Relaxed structures from a DFT study of interstitial Fe in Si3N4 (P63/m)

They can include metastable forms and reference structures, such as a clean host or a free molecule. Learned potentials proposed many of the starting structures, and made any amorphous part.

A periodic cell (FeN96Si72, charge -2, net moment 2 μB), relaxed in HSE06:
169
Lattice="0 -13.173 0 11.4082 -6.5865 0 -3.8027 6.5865 11.6245" pbc="T T T"
N 8.648 -15.366 0.733
Si 5.423 -14.689 0.729
Si 10.029 -14.323 0.725
N 1.372 -11.164 0.731
N 8.976 -11.204 0.723
Si -0.205 -10.492 0.721
Si 7.382 -10.508 0.717
N 0 -8.772 0.721
N 7.612 -8.79 0.741
N 4.823 -8.728 0.737
Si 1.593 -8.101 0.728
Si 9.2 -8.111 0.722
Si 6.242 -7.743 0.738
N 1.397 -6.38 0.734
N 9.024 -6.383 0.723
N 5.185 -4.64 0.722
Si 3.604 -3.913 0.72
N 1.036 -2.148 0.717
Si 2.484 -14.306 0.773
N 5.35 -12.963 0.766
N 3.843 -2.217 0.795
N 10.391 -17.58 2.178
Si 7.824 -15.857 2.176
N 6.244 -15.161 2.191
N 9.994 -13.372 2.176
Si 5.206 -12.02 2.186
Si 2.209 -11.68 2.165
Si 9.817 -11.644 2.172
N 3.808 -10.992 2.168
N 6.584 -10.967 2.192
Si 4.012 -9.273 2.171
N 2.431 -8.553 2.182
N 10.041 -8.552 2.178
N 6.213 -6.791 2.19
Si 1.377 -5.428 2.179
Si 8.995 -5.432 2.173
Si 6.017 -5.068 2.175
N 0.001 -4.381 2.177
N 2.786 -4.421 2.177
N 7.61 -4.398 2.176
Si 0.227 -2.661 2.167
N 2.366 -13.396 2.27
N 8.628 -15.359 3.625
Si 5.39 -14.701 3.625
Si 10.02 -14.323 3.631
N 5.228 -12.971 3.641
N 1.379 -11.191 3.632
N 8.979 -11.192 3.62
Si -0.207 -10.495 3.633
Si 7.397 -10.486 3.633
N -0.005 -8.777 3.627
N 4.817 -8.765 3.628
N 7.61 -8.772 3.643
Si 1.588 -8.108 3.633
Si 9.205 -8.102 3.629
Si 6.221 -7.744 3.634
N 1.399 -6.383 3.633
N 9.027 -6.377 3.628
N 5.17 -4.622 3.625
Si 3.584 -3.914 3.629
N 1.018 -2.197 3.646
N 3.797 -2.2 3.658
Si 2.41 -1.163 3.676
Si 5.187 -12.022 5.089
Si 2.2 -11.647 5.089
N 3.801 -10.984 5.082
N 6.584 -10.989 5.084
Si 4.005 -9.266 5.081
N 2.42 -8.555 5.089
N -1.451 -6.789 5.071
N 6.183 -6.794 5.082
Si 1.368 -5.438 5.089
Si 8.992 -5.429 5.082
Si -1.608 -5.061 5.081
Si 6.005 -5.071 5.078
N -0.01 -4.4 5.082
N 2.773 -4.422 5.08
N 7.597 -4.404 5.062
Si 0.202 -2.687 5.088
Si 7.806 -2.688 5.067
N -1.371 -1.962 5.08
N 6.219 -1.988 5.074
N 2.38 -0.2 5.113
N -1.016 2.183 5.089
N 8.598 -15.396 6.517
N 5.227 -12.979 6.538
N 1.371 -11.183 6.545
N 8.995 -11.079 6.5
Si 7.386 -10.466 6.533
N 4.833 -8.779 6.52
N 7.598 -8.755 6.538
N -0.03 -8.75 6.545
Si 9.199 -8.108 6.534
Si 6.211 -7.739 6.534
N 1.395 -6.377 6.544
N 9.022 -6.386 6.526
N 5.154 -4.639 6.525
Si 3.578 -3.919 6.534
N 1.009 -2.173 6.535
N 3.778 -2.205 6.513
Si 5.369 -1.541 6.52
Si 2.412 -1.159 6.544
Si -0.224 -10.473 6.56
Si 1.578 -8.104 6.554
Si -1.447 -7.724 6.558
N -1.658 -6.687 7.883
N 7.577 -4.463 7.945
Si 7.757 -2.758 7.945
N 6.142 -2.089 7.949
Si 5.192 -12.026 7.993
N 3.809 -10.982 7.978
N 6.57 -10.956 7.985
Si 4.027 -9.267 7.982
N 2.48 -8.521 7.97
N 6.153 -6.809 7.99
Si 1.389 -5.437 8.008
Si 5.981 -5.09 7.984
Si -1.579 -4.987 7.958
N 0.027 -4.373 7.98
N 2.786 -4.409 7.99
Si 0.218 -2.657 7.998
N -1.37 -1.953 7.989
N 2.423 -0.213 7.979
Si -2.416 1.141 7.987
Si 2.218 1.507 7.99
N -1.021 2.155 7.996
Si 8.211 -13.49 9.152
Si 7.406 -10.482 9.44
N 0.171 -8.899 9.448
N 4.834 -8.784 9.443
N 7.6 -8.763 9.446
Si 1.621 -8.126 9.448
Si 6.213 -7.743 9.446
N 1.444 -6.382 9.445
N 5.165 -4.633 9.446
N -2.364 -4.472 9.437
N 1.021 -2.113 9.432
Si -2.212 -1.518 9.447
Si 5.396 -1.538 9.427
Si 2.45 -1.142 9.445
N -2.404 0.205 9.444
N 5.123 0.19 9.438
N 1.38 1.857 9.445
Si -0.173 2.67 9.449
N -2.923 4.358 9.365
Si 3.575 -3.925 9.46
N 3.8 -2.211 9.45
Fe -1.238 -7.576 9.715
Si 5.184 -12.027 10.885
N 3.81 -10.982 10.903
N 6.589 -10.997 10.887
Si 4.029 -9.268 10.902
N 2.485 -8.53 10.916
N 6.183 -6.792 10.897
Si 1.307 -5.458 10.92
Si -1.526 -5.056 10.913
Si 6.015 -5.064 10.895
N 2.761 -4.416 10.903
N 7.607 -4.398 10.911
N 0.036 -4.291 10.865
Si 7.831 -2.671 10.876
Si 0.23 -2.614 10.889
N 6.221 -1.98 10.899
N -1.362 -1.923 10.901
N 2.43 -0.22 10.915
Si -2.416 1.157 10.899
Si 2.223 1.498 10.895
N -1.009 2.155 10.903
N -0.915 -6.552 11.304

A periodic cell (FeN96Si72, charge -2, net moment 2 μB), relaxed in HSE06:
169
Lattice="0 -13.173 0 11.4082 -6.5865 0 -3.8027 6.5865 11.6245" pbc="T T T"
N 8.62 -15.365 0.717
Si 5.39 -14.69 0.722
Si 10.016 -14.334 0.718
N 5.216 -12.963 0.709
N 1.374 -11.197 0.728
N 8.98 -11.198 0.722
Si -0.212 -10.499 0.727
Si 7.392 -10.501 0.721
N -0.006 -8.782 0.713
N 4.819 -8.763 0.728
N 7.606 -8.784 0.733
Si 1.588 -8.105 0.727
Si 9.2 -8.112 0.725
Si 6.223 -7.746 0.728
N 1.409 -6.383 0.746
N 9.016 -6.386 0.719
N 5.172 -4.62 0.725
Si 3.583 -3.915 0.726
N 1.019 -2.189 0.731
N 3.798 -2.197 0.729
Si 2.416 -1.157 0.73
N 10.388 -17.598 2.174
Si 7.811 -15.866 2.172
N 6.235 -15.143 2.172
N 2.394 -13.376 2.178
N 9.969 -13.38 2.155
Si 5.185 -12.017 2.164
Si 2.207 -11.652 2.18
Si 9.818 -11.653 2.177
N 3.802 -10.979 2.179
N 6.587 -10.993 2.176
Si 4.003 -9.261 2.179
N 2.416 -8.569 2.171
N 10.039 -8.555 2.178
N 6.188 -6.797 2.179
Si 1.384 -5.444 2.229
Si 8.984 -5.441 2.176
Si 6.008 -5.072 2.175
N 0.002 -4.398 2.181
N 2.785 -4.411 2.18
N 7.6 -4.408 2.162
Si 0.217 -2.685 2.187
N 8.622 -15.396 3.609
Si 5.416 -14.687 3.633
Si 9.987 -14.33 3.616
N 5.234 -12.96 3.624
N 1.366 -11.212 3.627
N 8.992 -11.164 3.617
Si -0.221 -10.5 3.638
Si 7.403 -10.492 3.626
N -0.032 -8.785 3.607
N 4.82 -8.764 3.63
N 7.605 -8.775 3.633
Si 1.568 -8.121 3.635
Si 9.205 -8.114 3.637
Si 6.22 -7.743 3.633
N 8.999 -6.391 3.628
N 5.182 -4.612 3.624
Si 3.594 -3.892 3.628
N 1.026 -2.168 3.629
N 3.823 -2.175 3.611
Si 2.431 -1.153 3.63
N 1.405 -6.398 3.66
N 2.382 -8.661 5.042
N -1.569 -6.79 5.008
Si 5.201 -12.009 5.077
Si 2.213 -11.647 5.083
N 3.815 -10.986 5.083
N 6.6 -10.986 5.08
Si 3.981 -9.264 5.074
N 6.187 -6.787 5.085
Si 8.978 -5.44 5.086
Si -1.574 -5.072 5.071
Si 6.016 -5.051 5.079
N 0.023 -4.405 5.078
N 7.606 -4.387 5.09
N 2.784 -4.314 5.067
Si 0.236 -2.71 5.086
Si 7.87 -2.656 5.118
N -1.357 -1.972 5.084
N 6.257 -1.965 5.085
N 2.406 -0.199 5.074
N -1.013 2.127 5.078
Si 1.383 -5.562 5.258
N 8.705 -15.337 6.536
N 5.253 -12.945 6.533
N 1.37 -11.273 6.538
N 9.003 -11.186 6.537
Si -0.206 -10.532 6.538
Si 7.421 -10.506 6.536
N 0.05 -8.881 6.536
N 7.607 -8.783 6.536
N 4.789 -8.734 6.535
Si 9.211 -8.118 6.539
Si 1.63 -7.964 6.537
Si 6.225 -7.747 6.536
Si -1.128 -7.607 6.537
N 0.46 -6.594 6.538
N 8.999 -6.394 6.54
Fe 3.196 -6.119 6.538
N 5.14 -4.639 6.536
Si 3.555 -3.805 6.537
N 1.035 -2.166 6.54
N 3.833 -2.119 6.539
Si 5.436 -1.49 6.536
Si 2.422 -1.125 6.54
Si 1.383 -5.561 7.818
Si 5.202 -12.009 7.988
N 3.815 -10.986 7.989
N 6.6 -10.987 7.991
Si 3.98 -9.264 7.996
N 2.381 -8.661 8.031
N 6.186 -6.787 7.987
Si -1.574 -5.072 8.004
Si 6.016 -5.051 7.993
N 0.023 -4.405 8
N 7.606 -4.387 7.984
N 2.784 -4.313 8.009
Si 0.235 -2.71 7.993
Si 7.871 -2.656 7.956
N -1.357 -1.971 7.993
N 6.257 -1.966 7.986
N 2.407 -0.2 8.006
Si -2.43 1.146 7.995
Si 2.212 1.526 7.993
N -1.014 2.127 7.999
N -1.57 -6.789 8.064
Si 7.404 -10.491 9.446
N 4.819 -8.767 9.441
N 7.603 -8.775 9.439
Si 1.568 -8.12 9.439
Si 6.218 -7.743 9.438
N 1.406 -6.397 9.417
N 5.182 -4.61 9.448
Si 3.595 -3.892 9.446
Si -2.205 -1.526 9.44
Si 5.418 -1.517 9.439
Si 2.432 -1.154 9.45
N 5.235 0.21 9.439
N 1.365 1.959 9.45
Si -0.223 2.673 9.439
N -0.032 -8.784 9.465
Si -1.421 -7.742 9.456
N -2.416 -4.576 9.457
N 1.026 -2.166 9.452
N 3.825 -2.175 9.469
N -2.411 0.197 9.454
N -2.785 4.365 9.463
Si 1.384 -5.442 10.848
Si 5.185 -12.018 10.892
N 3.8 -10.983 10.889
N 6.588 -10.997 10.896
Si 4.001 -9.263 10.889
N 2.416 -8.568 10.903
N -1.436 -6.791 10.915
N 6.18 -6.798 10.89
Si -1.59 -5.064 10.898
Si 6.01 -5.072 10.898
N 0.003 -4.393 10.901
N 2.786 -4.407 10.896
N 7.6 -4.409 10.911
Si 0.213 -2.679 10.894
Si 7.817 -2.696 10.902
N -1.372 -1.966 10.899
N 6.238 -1.973 10.901
N 2.397 -0.205 10.906
Si -2.424 1.143 10.913
Si 2.205 1.519 10.896
N -1.021 2.161 10.901
